Relaxed structures: I4/mcm V5Si3(100) on Fm-3m CaO(100)

1 cell of V5Si3(100) on 4 of CaO(100), with [001] along [001]; the film is strained by +2.6% and +2.2% in the plane and −1.0% along its normal. The learned potential PET-MAD placed the film on the substrate, for up to three pairs of terminations. DFT then relaxed up to 6 Å on each side of the interface, with the rest of the substrate held and the rest of the film rigid, and the same atoms of each slab alone.

The interface (32 Ca, 32 O, 18 Si and 30 V atoms), relaxed in r2SCAN+rVV10:
112
Lattice="3.3892 3.3892 0 -6.7783 6.7783 0 0 0 44.8" pbc="T T F"
Ca -1.694 5.081 6.626
Ca 1.696 5.081 6.626
Ca -5.083 8.47 6.626
Ca -1.694 8.47 6.626
O -0.001 3.386 6.657
O -3.39 6.775 6.657
O -0.001 6.775 6.657
O -3.39 10.165 6.657
O 1.694 1.694 9.002
Ca -3.388 3.388 8.992
Ca 0.001 3.388 8.992
O -1.695 5.084 9.002
O 1.694 5.084 9.002
Ca -6.778 6.777 8.992
Ca -3.389 6.777 8.992
O -1.695 8.473 9.002
O 0 0 11.384
Ca -1.695 1.695 11.384
Ca 1.695 1.695 11.384
O -3.389 3.389 11.384
O 0 3.389 11.384
Ca -5.084 5.084 11.384
Ca -1.695 5.084 11.384
O -3.389 6.778 11.384
Ca 0 0 13.78
O -1.695 1.695 13.78
O 1.695 1.695 13.78
Ca -3.389 3.389 13.78
Ca 0 3.389 13.78
O -5.084 5.084 13.78
O -1.695 5.084 13.78
Ca -3.389 6.778 13.78
O 0 0 16.177
Ca -1.695 1.695 16.177
Ca 1.695 1.695 16.177
O -3.389 3.389 16.177
O 0 3.389 16.177
Ca -5.084 5.084 16.177
Ca -1.695 5.084 16.177
O -3.389 6.778 16.177
Ca 0 0 18.573
O -1.695 1.695 18.573
O 1.695 1.695 18.573
Ca -3.389 3.389 18.573
Ca 0 3.389 18.573
O -5.084 5.084 18.573
O -1.695 5.084 18.573
Ca -3.389 6.778 18.573
O -0.015 0.017 20.925
Ca 1.694 1.697 20.933
Ca -5.081 5.082 20.933
O -3.372 6.762 20.925
Ca -1.715 1.716 20.977
O -3.391 3.393 20.983
O 0.004 3.387 20.983
Ca -1.673 5.063 20.977
Ca -0.052 0.055 23.258
O -5.107 5.11 23.296
Ca -3.333 6.725 23.258
O -5.056 8.449 23.296
Ca -3.424 3.427 23.425
Ca 0.039 3.353 23.425
O -1.75 1.753 23.454
O -1.635 5.027 23.454
V -5.371 5.374 25.281
V -4.792 8.185 25.281
V -1.95 1.952 25.502
V -1.435 4.828 25.502
Si -0.246 0.25 26.109
Si -3.138 6.531 26.109
V 0.66 2.734 26.792
V -4.043 4.047 26.791
Si -1.692 3.39 27.541
Si 0.003 5.085 27.541
V -5.081 6.78 27.668
V -3.386 8.474 27.668
V -1.026 1.03 28.306
V -2.358 5.751 28.306
Si 1.393 2.001 29.105
Si -4.776 4.78 29.105
V -3.03 3.035 29.658
V -0.353 3.746 29.658
V -6.435 6.44 30.131
V -3.726 7.12 30.131
Si -1.419 1.42 30.682
Si -1.965 5.359 30.681
V 1.031 2.362 31.523
V -4.413 4.419 31.523
V -1.691 3.392 32.209
V 0.003 5.086 32.21
Si -5.08 6.779 32.211
Si -3.385 8.474 32.209
V -0.663 0.668 32.896
V -2.719 6.115 32.896
Si 0.266 3.127 33.709
Si -3.65 3.654 33.71
V -5.407 5.411 34.284
V -4.752 8.149 34.284
V -2.047 2.056 34.792
V -1.333 4.731 34.793
Si -0.271 0.277 35.288
Si -3.112 6.502 35.287
V 0.622 2.779 36.057
V -0.612 7.389 36.06
V -5.079 6.782 36.806
V -3.381 8.474 36.802
Si -1.687 3.393 36.972
Si 0.007 5.084 36.978
V -0.94 0.951 37.512
V -2.433 5.839 37.51
Si 1.369 2.035 38.211
Si -4.744 4.757 38.213

The strained slab of I4/mcm V5Si3(100) alone (18 Si and 30 V atoms), relaxed in r2SCAN+rVV10:
48
Lattice="3.3892 3.3892 0 -6.7783 6.7783 0 0 0 25.92" pbc="T T F"
V -5.364 5.37 6.496
V -4.796 8.192 6.496
V -2.008 2.015 6.91
V -1.373 4.769 6.91
Si -0.281 0.288 7.116
Si -3.1 6.496 7.116
V 0.648 2.749 7.965
V -4.029 4.036 7.965
V -5.08 6.781 8.722
V -3.385 8.476 8.722
Si -1.691 3.392 8.836
Si 0.004 5.087 8.836
V -1.001 1.008 9.439
V -2.381 5.777 9.438
Si 1.419 1.977 10.244
Si -4.801 4.807 10.243
V -3.053 3.061 10.882
V -0.328 3.724 10.882
V -6.435 6.443 11.297
V -3.724 7.12 11.297
Si -1.418 1.422 11.843
Si -1.964 5.361 11.842
V 1.031 2.364 12.684
V -4.412 4.42 12.684
V -1.691 3.394 13.37
V 0.004 5.088 13.37
Si -5.079 6.781 13.371
Si -3.384 8.475 13.37
V -0.662 0.669 14.057
V -2.718 6.117 14.057
Si 0.267 3.129 14.869
Si -3.649 3.656 14.87
V -5.406 5.413 15.445
V -4.751 8.151 15.445
V -2.046 2.057 15.953
V -1.333 4.733 15.954
Si -0.27 0.279 16.449
Si -3.111 6.503 16.448
V 0.623 2.781 17.217
V -4 4.001 17.221
V -5.078 6.784 17.966
V -3.381 8.476 17.962
Si -1.686 3.394 18.132
Si 0.007 5.086 18.139
V -0.939 0.952 18.672
V -2.432 5.84 18.671
Si 1.37 2.037 19.371
Si -4.743 4.759 19.373

The interface (32 Ca, 32 O, 18 Si and 30 V atoms), relaxed in r2SCAN+rVV10:
112
Lattice="3.3892 3.3892 0 -6.7783 6.7783 0 0 0 46.08" pbc="T T F"
O -0.001 3.386 6.846
Ca -1.694 5.081 6.814
Ca 1.696 5.081 6.814
O -3.39 6.775 6.846
O -0.001 6.775 6.846
Ca -5.083 8.47 6.814
Ca -1.694 8.47 6.814
O -3.39 10.165 6.846
O 1.694 1.694 9.19
Ca -3.388 3.388 9.18
Ca 0.001 3.388 9.18
O -1.695 5.084 9.19
O 1.694 5.084 9.19
Ca -6.778 6.777 9.18
Ca -3.389 6.777 9.18
O -1.695 8.473 9.19
O 0 0 11.572
Ca -1.695 1.695 11.572
Ca 1.695 1.695 11.572
O -3.389 3.389 11.572
O 0 3.389 11.572
Ca -5.084 5.084 11.572
Ca -1.695 5.084 11.572
O -3.389 6.778 11.572
Ca 0 0 13.969
O -1.695 1.695 13.969
O 1.695 1.695 13.969
Ca -3.389 3.389 13.969
Ca 0 3.389 13.969
O -5.084 5.084 13.969
O -1.695 5.084 13.969
Ca -3.389 6.778 13.969
O 0 0 16.365
Ca -1.695 1.695 16.365
Ca 1.695 1.695 16.365
O -3.389 3.389 16.365
O 0 3.389 16.365
Ca -5.084 5.084 16.365
Ca -1.695 5.084 16.365
O -3.389 6.778 16.365
Ca 0 0 18.762
O -1.695 1.695 18.762
O 1.695 1.695 18.762
Ca -3.389 3.389 18.762
Ca 0 3.389 18.762
O -5.084 5.084 18.762
O -1.695 5.084 18.762
Ca -3.389 6.778 18.762
Ca 1.677 1.713 21.133
O -3.417 3.418 21.146
O 0.029 3.361 21.146
Ca -5.065 5.066 21.133
Ca -1.736 1.737 21.153
Ca -1.652 5.042 21.153
O -6.763 6.764 21.152
O -3.403 6.793 21.152
Ca -0.134 0.136 23.448
O -1.73 1.731 23.412
O -1.657 5.048 23.412
Ca -3.253 6.644 23.448
O -5.092 5.094 23.654
O -5.073 8.464 23.654
Ca -3.32 3.321 23.761
Ca -0.067 3.458 23.761
V -5.383 5.387 25.525
V -4.78 8.171 25.526
Si -0.264 0.267 26.421
Si -3.12 6.513 26.42
V 0.754 2.638 27.235
V -4.138 4.142 27.234
Si -1.692 3.391 27.622
Si 0.003 5.085 27.622
V -5.081 6.78 27.994
V -3.386 8.474 27.994
V -1.06 1.065 28.59
V -2.323 5.716 28.59
Si 1.408 1.985 29.462
Si -4.791 4.795 29.462
V -3.02 3.025 29.876
V -0.363 3.756 29.875
V -6.439 6.443 30.453
V -3.723 7.115 30.453
Si -1.43 1.434 30.978
Si -1.953 5.347 30.978
V 1.03 2.361 31.832
V -4.413 4.418 31.832
V -1.692 3.391 32.518
V 0.003 5.086 32.518
Si -5.08 6.778 32.519
Si -3.385 8.473 32.518
V -0.663 0.667 33.205
V -2.719 6.114 33.205
Si 0.266 3.126 34.035
Si -3.651 3.654 34.036
V -5.405 5.412 34.578
V -4.753 8.149 34.577
V -2.048 2.057 35.113
V -1.331 4.729 35.114
Si -0.269 0.271 35.579
Si -3.114 6.508 35.579
V 0.652 2.748 36.411
V -4.023 4.035 36.416
V -5.08 6.782 37.112
V -3.385 8.472 37.113
Si -1.686 3.389 37.295
Si 0.007 5.085 37.297
V -0.94 0.947 37.804
V -2.434 5.833 37.803
Si 1.355 2.045 38.686
Si -4.734 4.747 38.685
V -6.45 6.469 39.302
V -3.703 7.108 39.304

The strained slab of I4/mcm V5Si3(100) alone (18 Si and 30 V atoms), relaxed in r2SCAN+rVV10:
48
Lattice="3.3892 3.3892 0 -6.7783 6.7783 0 0 0 26.88" pbc="T T F"
V -5.4 5.404 6.579
V -4.76 8.154 6.579
Si -0.304 0.309 7.271
Si -3.077 6.471 7.27
V 0.766 2.628 8.163
V -4.147 4.151 8.162
Si -1.691 3.39 8.61
Si 0.004 5.084 8.61
V -5.08 6.779 8.863
V -3.386 8.473 8.862
V -1.048 1.052 9.507
V -2.334 5.727 9.507
Si 1.426 1.968 10.38
Si -4.808 4.811 10.38
V -3.026 3.03 10.828
V -0.356 3.749 10.828
V -6.439 6.443 11.379
V -3.722 7.113 11.378
Si -1.427 1.429 11.901
Si -1.956 5.349 11.9
V 1.031 2.36 12.753
V -4.413 4.417 12.753
V -1.691 3.39 13.439
V 0.003 5.085 13.439
Si -5.08 6.777 13.44
Si -3.385 8.472 13.439
V -0.663 0.666 14.126
V -2.719 6.113 14.126
Si 0.266 3.124 14.956
Si -3.651 3.652 14.957
V -5.405 5.411 15.499
V -4.753 8.148 15.498
V -2.048 2.055 16.033
V -1.331 4.728 16.035
Si -0.269 0.27 16.5
Si -3.114 6.507 16.5
V 0.652 2.747 17.331
V -4.023 4.034 17.337
V -5.08 6.78 18.033
V -3.385 8.471 18.033
Si -1.687 3.388 18.216
Si 0.007 5.084 18.218
V -0.94 0.946 18.725
V -2.434 5.832 18.724
Si 1.355 2.043 19.607
Si -4.734 4.746 19.606
V -6.45 6.468 20.223
V -3.703 7.107 20.225

The interface (32 Ca, 32 O, 18 Si and 30 V atoms), relaxed in r2SCAN+rVV10:
112
Lattice="3.3892 3.3892 0 -6.7783 6.7783 0 0 0 44.8" pbc="T T F"
O -0.001 3.386 6.843
Ca -1.694 5.081 6.812
Ca 1.696 5.081 6.812
O -3.39 6.775 6.843
O -0.001 6.775 6.843
Ca -5.083 8.47 6.812
Ca -1.694 8.47 6.812
O -3.39 10.165 6.843
O 1.694 1.694 9.188
Ca -3.388 3.388 9.178
Ca 0.001 3.388 9.178
O -1.695 5.084 9.188
O 1.694 5.084 9.188
Ca -6.778 6.777 9.178
Ca -3.389 6.777 9.178
O -1.695 8.473 9.188
O 0 0 11.57
Ca -1.695 1.695 11.57
Ca 1.695 1.695 11.57
O -3.389 3.389 11.57
O 0 3.389 11.57
Ca -5.084 5.084 11.57
Ca -1.695 5.084 11.57
O -3.389 6.778 11.57
Ca 0 0 13.967
O -1.695 1.695 13.967
O 1.695 1.695 13.967
Ca -3.389 3.389 13.967
Ca 0 3.389 13.967
O -5.084 5.084 13.967
O -1.695 5.084 13.967
Ca -3.389 6.778 13.967
O 0 0 16.363
Ca -1.695 1.695 16.363
Ca 1.695 1.695 16.363
O -3.389 3.389 16.363
O 0 3.389 16.363
Ca -5.084 5.084 16.363
Ca -1.695 5.084 16.363
O -3.389 6.778 16.363
Ca 0 0 18.76
O -1.695 1.695 18.76
O 1.695 1.695 18.76
Ca -3.389 3.389 18.76
Ca 0 3.389 18.76
O -5.084 5.084 18.76
O -1.695 5.084 18.76
Ca -3.389 6.778 18.76
Ca -1.659 1.659 21.098
O -3.37 3.371 21.121
O -0.019 3.408 21.121
Ca -1.73 5.12 21.098
Ca -5.092 5.092 21.182
O -6.761 6.761 21.174
O -3.407 6.796 21.174
Ca -5.076 8.465 21.182
O -1.647 1.647 23.433
Ca -3.38 3.382 23.442
Ca -0.007 3.398 23.442
O -1.742 5.132 23.433
O 1.596 1.793 23.55
O -4.985 4.986 23.55
Ca -6.651 6.651 23.733
Ca -3.517 6.906 23.733
Si -1.543 1.548 25.201
Si -1.841 5.235 25.201
V 1.044 2.339 25.919
V -1.05 7.823 25.919
Si -5.082 6.778 26.514
Si -3.39 8.475 26.514
V -1.693 3.392 26.705
V 0.002 5.085 26.705
V -0.626 0.633 27.271
V -2.757 6.152 27.271
Si 0.3 3.093 28.145
Si -3.685 3.69 28.145
V -5.436 5.438 28.63
V -4.729 8.12 28.63
V -2.026 2.028 29.126
V -1.361 4.753 29.127
Si -0.27 0.273 29.682
Si -3.117 6.508 29.683
V 0.668 2.723 30.525
V -4.055 4.056 30.525
Si -1.693 3.389 31.211
Si 0.002 5.084 31.212
V -5.083 6.78 31.212
V -3.388 8.475 31.211
V -1.026 1.03 31.898
V -2.36 5.751 31.898
Si 1.424 1.971 32.739
Si -4.808 4.811 32.739
V -3.061 3.067 33.287
V -0.323 3.716 33.288
V -6.455 6.461 33.687
V -3.705 7.103 33.684
Si 1.961 4.815 34.339
Si -1.962 5.349 34.34
V 1.01 2.381 35.106
V -4.392 4.396 35.105
Si -5.079 6.778 35.72
Si -3.385 8.473 35.724
V -1.692 3.386 35.904
V 0 5.085 35.906
V -0.603 0.608 36.594
V -2.779 6.169 36.594
Si 0.336 3.059 37.437
Si -3.717 3.725 37.437
V -5.454 5.46 37.69
V -4.71 8.093 37.69
V -1.996 2.004 38.036
V -1.384 4.785 38.035

The strained slab of I4/mcm V5Si3(100) alone (18 Si and 30 V atoms), relaxed in r2SCAN+rVV10:
48
Lattice="3.3892 3.3892 0 -6.7783 6.7783 0 0 0 25.92" pbc="T T F"
Si -1.359 1.365 6.538
Si -2.023 5.418 6.54
V 0.965 2.433 7.25
V -4.345 4.353 7.25
Si -5.082 6.781 7.788
Si -3.386 8.474 7.787
V -1.694 3.389 7.937
V 0.003 5.086 7.937
V -0.609 0.61 8.678
V -2.778 6.169 8.679
Si 0.279 3.112 9.46
Si -3.666 3.669 9.461
V -5.441 5.443 9.977
V -4.724 8.116 9.976
V -2.023 2.024 10.46
V -1.364 4.755 10.46
Si -0.268 0.269 11.04
Si -3.121 6.51 11.04
V 0.667 2.723 11.863
V -0.668 7.445 11.864
Si -1.694 3.388 12.549
V -5.084 6.78 12.55
V -3.39 8.474 12.55
Si 0 5.083 12.551
V -1.028 1.03 13.236
V -2.361 5.75 13.236
Si 1.422 1.97 14.077
Si -4.81 4.81 14.077
V -3.063 3.066 14.625
V -0.325 3.716 14.626
V -6.457 6.46 15.025
V -3.707 7.102 15.023
Si 1.959 4.815 15.677
Si -1.963 5.349 15.678
V 1.009 2.381 16.444
V -4.393 4.395 16.443
Si -5.08 6.777 17.058
Si -3.386 8.472 17.062
V -1.693 3.385 17.242
V -0.001 5.085 17.244
V -0.604 0.608 17.932
V -2.78 6.168 17.932
Si 0.334 3.058 18.776
Si -3.719 3.724 18.775
V -5.455 5.46 19.028
V -4.712 8.092 19.028
V -1.998 2.003 19.374
V -1.385 4.785 19.374
